Relaxed structures from a DFT study of Cd on Mo's site at the top of the slip by 1/2[1-11] on (110) in Mo (Im-3m)

They can include metastable forms and reference structures, such as a clean host or a free molecule. Learned potentials proposed many of the starting structures, and made any amorphous part.

A guest at one site (CdMo119), relaxed in r2SCAN with the slip held:
120
Lattice="7.2765 -5.1453 0 1.8191 10.2905 0 0.4548 -1.2863 22.4573" pbc="T T T"
Mo 5.457 -3.859 1.024
Mo 1.818 -1.285 1.023
Mo 4.548 -1.287 1.024
Mo 7.277 -1.286 1.022
Mo 0.91 1.286 1.026
Mo 3.638 1.287 1.024
Mo 6.367 1.286 1.027
Mo 2.728 3.86 1.022
Mo 5.458 3.859 1.02
Mo 8.187 3.859 1.022
Mo 1.819 6.432 1.02
Mo 4.548 6.431 1.028
Mo 3.639 -2.571 3.248
Mo 5.458 -0.001 3.248
Mo 7.275 2.573 3.245
Mo 3.64 5.147 3.247
Mo 7.28 -5.146 3.251
Mo 6.363 -2.571 3.252
Mo 2.733 -0.002 3.252
Mo 8.188 -0.002 3.252
Mo 1.816 2.573 3.251
Mo 4.544 2.573 3.251
Mo 6.37 5.143 3.252
Mo 2.726 7.72 3.252
Mo 5.456 -3.855 5.473
Mo 1.829 -1.291 5.478
Mo 4.548 -1.286 5.499
Mo 7.268 -1.282 5.477
Mo 0.91 1.287 5.467
Mo 3.639 1.283 5.473
Mo 6.365 1.29 5.473
Mo 2.728 3.86 5.475
Mo 5.457 3.858 5.482
Mo 8.187 3.857 5.474
Mo 1.819 6.432 5.475
Mo 4.55 6.429 5.474
Mo 7.259 -5.178 7.66
Mo 3.656 -2.584 7.695
Mo 6.388 -2.594 7.726
Mo 2.709 0.022 7.725
Mo 5.442 0.011 7.694
Mo 8.171 0.011 7.695
Mo 1.836 2.605 7.661
Mo 4.551 2.571 7.698
Mo 7.278 2.564 7.698
Mo 6.362 5.147 7.696
Mo 3.636 5.155 7.697
Mo 2.743 7.706 7.696
Mo 1.86 -1.406 9.906
Mo 4.55 -1.283 9.897
Mo 7.235 -1.169 9.909
Cd 0.91 1.286 9.949
Mo 6.394 1.329 9.933
Mo 2.699 3.851 9.913
Mo 5.457 3.86 9.903
Mo 8.213 3.87 9.913
Mo 4.521 6.391 9.933
Mo 5.389 -3.859 9.991
Mo 3.707 1.281 9.987
Mo 1.82 6.43 9.95
Mo 3.177 -1.252 12.338
Mo 5.918 -1.318 12.342
Mo 4.102 3.854 12.338
Mo 6.817 3.856 12.341
Mo 6.795 -3.827 12.371
Mo 2.298 1.261 12.369
Mo 5.018 1.294 12.389
Mo 7.72 1.254 12.372
Mo 1.39 3.876 12.363
Mo 5.898 6.42 12.388
Mo 3.194 6.463 12.369
Mo 2.247 8.989 12.361
Mo 4.997 -2.568 14.577
Mo 7.727 -2.576 14.572
Mo 1.367 0.003 14.574
Mo 4.097 -0.004 14.575
Mo 6.829 -0.006 14.59
Mo 3.183 2.577 14.58
Mo 5.914 2.577 14.581
Mo 8.637 2.576 14.576
Mo 2.28 5.14 14.575
Mo 5 5.141 14.582
Mo 7.731 5.141 14.579
Mo 4.087 7.724 14.586
Mo 6.822 -3.856 16.796
Mo 3.184 -1.283 16.801
Mo 5.909 -1.289 16.8
Mo 2.273 1.285 16.795
Mo 5.002 1.287 16.8
Mo 7.732 1.282 16.798
Mo 1.369 3.857 16.801
Mo 4.093 3.859 16.801
Mo 6.824 3.858 16.802
Mo 3.183 6.435 16.799
Mo 5.911 6.431 16.799
Mo 2.271 9.006 16.8
Mo 5.004 -2.573 19.028
Mo 7.732 -2.574 19.026
Mo 1.364 0.001 19.028
Mo 4.091 0 19.027
Mo 6.823 -0.001 19.026
Mo 3.185 2.574 19.03
Mo 5.913 2.572 19.026
Mo 8.641 2.572 19.03
Mo 2.273 5.146 19.028
Mo 5.003 5.147 19.028
Mo 7.73 5.146 19.027
Mo 4.091 7.718 19.025
Mo 6.822 -3.859 21.254
Mo 3.183 -1.286 21.255
Mo 5.912 -1.286 21.253
Mo 2.274 1.286 21.253
Mo 5.005 1.285 21.254
Mo 7.731 1.287 21.252
Mo 1.364 3.859 21.254
Mo 4.093 3.858 21.252
Mo 6.82 3.859 21.255
Mo 3.186 6.431 21.256
Mo 5.911 6.432 21.253
Mo 2.274 9.005 21.251

A guest at one site (CdMo119), relaxed in r2SCAN with the slip held:
120
Lattice="7.2765 -5.1453 0 1.8191 10.2905 0 0.4548 -1.2863 22.4573" pbc="T T T"
Mo 5.455 -3.858 1.024
Mo 1.822 -1.288 1.023
Mo 4.547 -1.289 1.02
Mo 7.28 -1.289 1.022
Mo 0.908 1.286 1.024
Mo 3.636 1.288 1.022
Mo 6.365 1.285 1.019
Mo 2.73 3.861 1.017
Mo 5.461 3.857 1.022
Mo 8.187 3.86 1.024
Mo 1.817 6.435 1.023
Mo 4.548 6.433 1.019
Mo 7.277 -5.146 3.24
Mo 6.362 -2.57 3.243
Mo 2.732 -0.004 3.241
Mo 5.459 0 3.246
Mo 1.821 2.575 3.247
Mo 7.274 2.572 3.246
Mo 3.639 5.145 3.246
Mo 6.363 5.149 3.242
Mo 2.733 7.715 3.243
Mo 3.638 -2.572 3.266
Mo 8.185 -0.001 3.252
Mo 4.547 2.573 3.253
Mo 0.932 1.317 5.426
Mo 8.165 3.828 5.427
Mo 5.472 -3.871 5.5
Mo 1.805 -1.276 5.5
Mo 4.544 -1.287 5.467
Mo 7.27 -1.276 5.473
Mo 3.65 1.283 5.474
Mo 6.362 1.278 5.479
Mo 2.734 3.867 5.479
Mo 5.445 3.862 5.474
Mo 1.825 6.421 5.472
Mo 4.55 6.433 5.468
Cd 7.278 -5.145 7.731
Mo 3.638 -2.574 7.698
Mo 6.334 -2.503 7.706
Mo 2.797 0.001 7.712
Mo 5.469 0.013 7.702
Mo 8.186 0 7.704
Mo 1.802 2.559 7.696
Mo 4.548 2.573 7.699
Mo 7.293 2.586 7.695
Mo 3.626 5.131 7.703
Mo 6.301 5.146 7.712
Mo 2.76 7.649 7.706
Mo 5.472 -3.882 9.885
Mo 1.803 -1.267 9.886
Mo 7.272 -1.268 9.929
Mo 3.656 1.28 9.922
Mo 6.35 1.284 9.92
Mo 2.748 3.865 9.924
Mo 5.438 3.861 9.927
Mo 1.822 6.414 9.928
Mo 4.532 -1.297 9.955
Mo 0.916 1.372 10.011
Mo 8.182 3.78 10.014
Mo 4.564 6.439 9.955
Mo 3.168 -1.297 12.346
Mo 7.735 1.294 12.343
Mo 1.361 3.849 12.344
Mo 5.93 6.446 12.347
Mo 6.818 -3.865 12.366
Mo 5.917 -1.273 12.367
Mo 2.282 1.289 12.378
Mo 4.998 1.278 12.356
Mo 4.099 3.867 12.36
Mo 6.814 3.854 12.379
Mo 3.179 6.42 12.365
Mo 2.274 9.01 12.371
Mo 5 -2.573 14.575
Mo 7.733 -2.573 14.58
Mo 1.368 -0.003 14.579
Mo 4.095 -0.001 14.581
Mo 6.825 -0.001 14.576
Mo 3.183 2.573 14.579
Mo 5.913 2.571 14.58
Mo 8.643 2.574 14.581
Mo 2.269 5.146 14.577
Mo 4.999 5.146 14.58
Mo 7.728 5.151 14.583
Mo 4.095 7.716 14.577
Mo 6.821 -3.86 16.798
Mo 3.183 -1.287 16.797
Mo 5.914 -1.285 16.799
Mo 2.275 1.287 16.801
Mo 5.002 1.286 16.798
Mo 7.731 1.286 16.801
Mo 1.365 3.858 16.799
Mo 4.094 3.859 16.799
Mo 6.82 3.858 16.797
Mo 3.182 6.431 16.798
Mo 5.912 6.434 16.8
Mo 2.275 9.005 16.8
Mo 5.002 -2.573 19.026
Mo 7.731 -2.571 19.028
Mo 1.364 -0.002 19.026
Mo 4.095 0.001 19.027
Mo 6.822 0 19.024
Mo 3.183 2.571 19.026
Mo 5.912 2.574 19.029
Mo 8.639 2.572 19.026
Mo 2.276 5.144 19.028
Mo 5.002 5.144 19.025
Mo 7.732 5.147 19.027
Mo 4.093 7.719 19.027
Mo 2.275 1.288 21.25
Mo 5.003 1.285 21.248
Mo 1.363 3.858 21.247
Mo 6.822 -3.86 21.252
Mo 3.183 -1.286 21.253
Mo 5.912 -1.287 21.255
Mo 7.732 1.286 21.251
Mo 4.093 3.86 21.256
Mo 6.821 3.858 21.252
Mo 3.182 6.431 21.251
Mo 5.913 6.433 21.252
Mo 2.274 9.006 21.253

A guest at one site (CdMo119), relaxed in r2SCAN with the slip held:
120
Lattice="7.2765 -5.1453 0 1.8191 10.2905 0 0.4548 -1.2863 22.4573" pbc="T T T"
Mo 5.452 -3.856 1.013
Mo 1.825 -1.289 1.014
Mo 4.548 -1.286 1.039
Mo 7.269 -1.284 1.014
Mo 0.911 1.286 1.009
Mo 3.643 1.282 1.013
Mo 6.369 1.287 1.018
Mo 2.73 3.86 1.019
Mo 5.457 3.859 1.024
Mo 8.185 3.858 1.019
Mo 1.819 6.432 1.026
Mo 4.547 6.431 1.019
Mo 7.25 -5.181 3.19
Mo 3.64 -2.57 3.237
Mo 5.456 -0.002 3.237
Mo 8.182 0.011 3.249
Mo 1.843 2.607 3.19
Mo 4.56 2.57 3.247
Mo 6.355 5.147 3.248
Mo 2.734 7.707 3.248
Mo 6.387 -2.584 3.267
Mo 2.71 0.012 3.268
Mo 7.267 2.563 3.253
Mo 3.646 5.155 3.253
Mo 5.385 -3.854 5.484
Mo 1.848 -1.352 5.483
Mo 4.549 -1.286 5.482
Mo 7.247 -1.221 5.486
Cd 0.91 1.286 5.479
Mo 3.71 1.281 5.483
Mo 6.378 1.3 5.481
Mo 2.718 3.844 5.48
Mo 5.456 3.859 5.485
Mo 8.198 3.874 5.481
Mo 1.819 6.432 5.481
Mo 4.537 6.419 5.481
Mo 3.638 -2.571 7.724
Mo 6.387 -2.591 7.688
Mo 2.709 0.017 7.688
Mo 5.456 -0.001 7.724
Mo 8.181 0.008 7.709
Mo 4.564 2.57 7.708
Mo 7.272 2.565 7.704
Mo 6.351 5.149 7.708
Mo 3.642 5.153 7.705
Mo 2.734 7.708 7.71
Mo 7.257 -5.173 7.776
Mo 1.839 2.601 7.777
Mo 5.451 -3.854 9.949
Mo 1.828 -1.285 9.941
Mo 4.549 -1.288 9.896
Mo 7.266 -1.287 9.941
Mo 6.37 1.281 9.933
Mo 2.737 3.861 9.924
Mo 5.456 3.86 9.917
Mo 8.176 3.86 9.923
Mo 1.818 6.433 9.922
Mo 4.546 6.436 9.933
Mo 0.91 1.283 9.955
Mo 3.647 1.28 9.95
Mo 4.093 3.852 12.348
Mo 6.825 3.863 12.348
Mo 6.818 -3.858 12.37
Mo 3.191 -1.281 12.358
Mo 5.902 -1.291 12.356
Mo 2.277 1.29 12.366
Mo 5.007 1.292 12.369
Mo 7.731 1.282 12.356
Mo 1.361 3.859 12.354
Mo 3.183 6.434 12.356
Mo 5.907 6.425 12.369
Mo 2.279 9.005 12.354
Mo 5.002 -2.571 14.579
Mo 7.731 -2.574 14.577
Mo 1.365 0 14.578
Mo 4.092 -0.001 14.577
Mo 6.823 -0.003 14.578
Mo 3.183 2.576 14.581
Mo 5.913 2.572 14.573
Mo 8.638 2.573 14.576
Mo 2.276 5.144 14.573
Mo 5.003 5.146 14.576
Mo 7.732 5.144 14.576
Mo 4.091 7.72 14.575
Mo 6.821 -3.859 16.797
Mo 3.183 -1.286 16.797
Mo 5.912 -1.286 16.796
Mo 2.274 1.286 16.797
Mo 5.005 1.286 16.798
Mo 7.733 1.287 16.793
Mo 1.364 3.861 16.799
Mo 4.093 3.857 16.793
Mo 6.82 3.86 16.799
Mo 3.184 6.431 16.798
Mo 5.91 6.431 16.794
Mo 2.274 9.004 16.795
Mo 5.003 -2.572 19.026
Mo 7.732 -2.572 19.025
Mo 1.364 0 19.025
Mo 4.093 -0.001 19.025
Mo 6.822 0 19.029
Mo 3.185 2.572 19.023
Mo 5.912 2.573 19.019
Mo 8.641 2.573 19.024
Mo 2.274 5.146 19.019
Mo 5.002 5.146 19.029
Mo 7.731 5.144 19.024
Mo 4.092 7.717 19.024
Mo 5.911 -1.289 21.247
Mo 7.73 1.283 21.245
Mo 4.094 3.861 21.246
Mo 5.912 6.434 21.247
Mo 6.82 -3.858 21.252
Mo 3.187 -1.287 21.251
Mo 2.273 1.286 21.252
Mo 4.999 1.288 21.251
Mo 1.367 3.857 21.251
Mo 6.825 3.858 21.251
Mo 3.182 6.434 21.252
Mo 2.273 9.004 21.252

A guest at one site (CdMo119), relaxed in r2SCAN with the slip held:
120
Lattice="7.2765 -5.1453 0 1.8191 10.2905 0 0.4548 -1.2863 22.4573" pbc="T T T"
Mo 5.475 -3.872 1.041
Mo 1.801 -1.274 1.042
Mo 4.546 -1.289 1.009
Mo 7.271 -1.276 1.021
Mo 0.934 1.321 0.962
Mo 3.65 1.284 1.019
Mo 6.359 1.277 1.024
Mo 8.163 3.825 0.962
Mo 2.737 3.869 1.023
Mo 5.446 3.86 1.019
Mo 1.824 6.42 1.021
Mo 4.549 6.435 1.009
Mo 2.801 -0.005 3.25
Mo 6.294 5.152 3.25
Cd 7.276 -5.146 3.256
Mo 3.638 -2.573 3.253
Mo 6.339 -2.508 3.254
Mo 5.468 0.015 3.254
Mo 8.186 0 3.253
Mo 1.808 2.555 3.254
Mo 4.548 2.573 3.255
Mo 7.288 2.59 3.253
Mo 3.628 5.129 3.255
Mo 2.758 7.654 3.254
Mo 5.475 -3.871 5.467
Mo 1.802 -1.274 5.467
Mo 4.548 -1.29 5.499
Mo 7.27 -1.276 5.488
Mo 0.935 1.321 5.547
Mo 3.65 1.285 5.489
Mo 6.36 1.277 5.485
Mo 8.16 3.825 5.545
Mo 2.736 3.869 5.485
Mo 5.446 3.86 5.489
Mo 1.824 6.422 5.487
Mo 4.548 6.434 5.5
Mo 7.277 -5.145 7.72
Mo 3.639 -2.572 7.69
Mo 6.362 -2.569 7.719
Mo 2.735 -0.006 7.719
Mo 5.457 -0.001 7.71
Mo 8.185 0.001 7.707
Mo 1.822 2.576 7.711
Mo 4.548 2.573 7.707
Mo 7.274 2.569 7.711
Mo 3.638 5.146 7.71
Mo 6.36 5.152 7.718
Mo 2.734 7.714 7.718
Mo 5.454 -3.856 9.924
Mo 1.821 -1.29 9.923
Mo 4.548 -1.29 9.937
Mo 7.282 -1.288 9.925
Mo 0.908 1.287 9.926
Mo 3.634 1.289 9.927
Mo 6.365 1.287 9.939
Mo 2.729 3.862 9.937
Mo 5.461 3.856 9.926
Mo 8.188 3.856 9.924
Mo 1.816 6.436 9.928
Mo 4.547 6.433 9.936
Mo 6.824 -3.858 12.353
Mo 3.18 -1.288 12.356
Mo 5.913 -1.283 12.354
Mo 2.277 1.285 12.359
Mo 5.004 1.279 12.357
Mo 7.732 1.286 12.365
Mo 1.366 3.855 12.358
Mo 4.093 3.863 12.359
Mo 6.818 3.861 12.353
Mo 3.182 6.43 12.354
Mo 5.913 6.436 12.356
Mo 2.272 9.006 12.354
Mo 5.003 -2.573 14.573
Mo 7.731 -2.571 14.577
Mo 1.363 -0.002 14.573
Mo 4.095 -0.001 14.577
Mo 6.823 0 14.572
Mo 3.184 2.571 14.573
Mo 5.911 2.575 14.58
Mo 8.639 2.573 14.572
Mo 2.275 5.145 14.579
Mo 5.003 5.145 14.573
Mo 7.732 5.147 14.574
Mo 4.092 7.718 14.575
Mo 6.822 -3.86 16.794
Mo 3.183 -1.286 16.794
Mo 5.912 -1.286 16.799
Mo 2.274 1.287 16.793
Mo 5.003 1.284 16.789
Mo 7.732 1.287 16.794
Mo 1.365 3.857 16.789
Mo 4.093 3.86 16.8
Mo 6.821 3.858 16.793
Mo 3.182 6.432 16.793
Mo 5.913 6.433 16.795
Mo 2.274 9.005 16.795
Mo 5.002 -2.575 19.019
Mo 7.734 -2.574 19.024
Mo 1.364 -0.001 19.025
Mo 4.09 0.002 19.024
Mo 6.82 -0.002 19.019
Mo 3.185 2.575 19.018
Mo 5.915 2.572 19.025
Mo 8.641 2.573 19.024
Mo 2.272 5.149 19.025
Mo 5.003 5.147 19.019
Mo 7.729 5.147 19.024
Mo 4.097 7.716 19.024
Mo 6.815 -3.856 21.242
Mo 3.189 -1.29 21.241
Mo 5.913 -1.285 21.249
Mo 2.276 1.288 21.247
Mo 7.731 1.284 21.247
Mo 4.092 3.859 21.248
Mo 6.817 3.863 21.242
Mo 3.189 6.428 21.241
Mo 2.274 9.004 21.238
Mo 5.002 1.287 21.253
Mo 1.364 3.859 21.253
Mo 5.912 6.432 21.267

A guest at one site (CdMo119), relaxed in r2SCAN with the slip held:
120
Lattice="7.2765 -5.1453 0 1.8191 10.2905 0 0.4548 -1.2863 22.4573" pbc="T T T"
Mo 1.847 -1.351 1.025
Mo 4.548 -1.286 1.026
Mo 7.247 -1.221 1.027
Cd 0.91 1.288 1.022
Mo 3.71 1.281 1.023
Mo 6.376 1.3 1.025
Mo 2.718 3.843 1.026
Mo 5.456 3.858 1.026
Mo 8.199 3.874 1.026
Mo 1.819 6.431 1.024
Mo 4.539 6.418 1.025
Mo 7.204 6.435 1.026
Mo 6.386 -2.584 3.238
Mo 2.709 0.012 3.238
Mo 7.25 -5.179 3.315
Mo 3.639 -2.569 3.269
Mo 5.456 -0.003 3.269
Mo 8.181 0.011 3.258
Mo 1.845 2.607 3.313
Mo 4.559 2.571 3.26
Mo 7.27 2.562 3.255
Mo 6.355 5.147 3.259
Mo 3.645 5.156 3.255
Mo 2.735 7.707 3.258
Mo 5.453 -3.854 5.495
Mo 1.824 -1.288 5.495
Mo 4.547 -1.287 5.471
Mo 7.272 -1.283 5.496
Mo 0.909 1.286 5.499
Mo 3.643 1.282 5.495
Mo 6.367 1.287 5.49
Mo 2.729 3.861 5.489
Mo 5.458 3.859 5.484
Mo 8.186 3.856 5.488
Mo 1.819 6.431 5.485
Mo 4.548 6.43 5.489
Mo 7.278 -5.145 7.707
Mo 3.638 -2.569 7.712
Mo 6.364 -2.572 7.708
Mo 2.731 -0.001 7.707
Mo 5.457 -0.001 7.713
Mo 8.188 -0.004 7.706
Mo 1.82 2.573 7.709
Mo 4.543 2.576 7.706
Mo 7.275 2.571 7.715
Mo 3.64 5.148 7.716
Mo 6.372 5.142 7.706
Mo 2.726 7.719 7.706
Mo 5.457 -3.856 9.924
Mo 1.819 -1.287 9.927
Mo 4.547 -1.287 9.925
Mo 7.278 -1.281 9.929
Mo 0.906 1.283 9.926
Mo 3.639 1.289 9.928
Mo 6.365 1.289 9.916
Mo 2.728 3.854 9.933
Mo 5.46 3.862 9.937
Mo 8.185 3.856 9.933
Mo 1.819 6.435 9.936
Mo 4.55 6.426 9.918
Mo 5.91 6.427 12.347
Mo 6.823 -3.859 12.354
Mo 3.184 -1.287 12.354
Mo 5.912 -1.287 12.352
Mo 2.274 1.289 12.354
Mo 5.006 1.287 12.353
Mo 7.734 1.283 12.351
Mo 1.362 3.86 12.362
Mo 4.09 3.859 12.356
Mo 6.822 3.859 12.364
Mo 3.183 6.433 12.361
Mo 2.273 9.007 12.355
Mo 5.003 -2.573 14.574
Mo 7.731 -2.573 14.574
Mo 1.364 0 14.573
Mo 4.093 0.001 14.571
Mo 6.82 0.001 14.578
Mo 3.183 2.572 14.571
Mo 5.913 2.572 14.567
Mo 8.641 2.572 14.575
Mo 2.275 5.146 14.567
Mo 5.003 5.145 14.579
Mo 7.731 5.145 14.572
Mo 4.094 7.718 14.57
Mo 6.819 -3.859 16.795
Mo 3.187 -1.287 16.794
Mo 5.911 -1.288 16.789
Mo 2.273 1.286 16.794
Mo 4.999 1.288 16.794
Mo 7.73 1.284 16.787
Mo 1.365 3.856 16.794
Mo 4.094 3.861 16.788
Mo 6.825 3.857 16.795
Mo 3.182 6.434 16.795
Mo 5.913 6.434 16.789
Mo 2.275 9.005 16.794
Mo 5.003 -2.573 19.039
Mo 7.725 -2.569 19.014
Mo 1.365 0 19.011
Mo 4.098 -0.005 19.013
Mo 6.823 0.002 19.021
Mo 3.182 2.574 19.019
Mo 5.912 2.572 19.025
Mo 8.642 2.572 19.02
Mo 2.274 5.145 19.026
Mo 5.002 5.143 19.021
Mo 7.726 5.15 19.014
Mo 4.098 7.714 19.015
Mo 5.911 -1.289 21.237
Mo 2.299 1.321 21.19
Mo 5.014 1.286 21.248
Mo 1.36 3.87 21.25
Mo 6.811 3.86 21.248
Mo 3.189 6.421 21.248
Mo 5.913 6.435 21.238
Mo 2.247 8.967 21.191
Mo 6.841 -3.871 21.269
Mo 3.166 -1.274 21.268
Mo 7.722 1.275 21.253
Mo 4.101 3.87 21.252
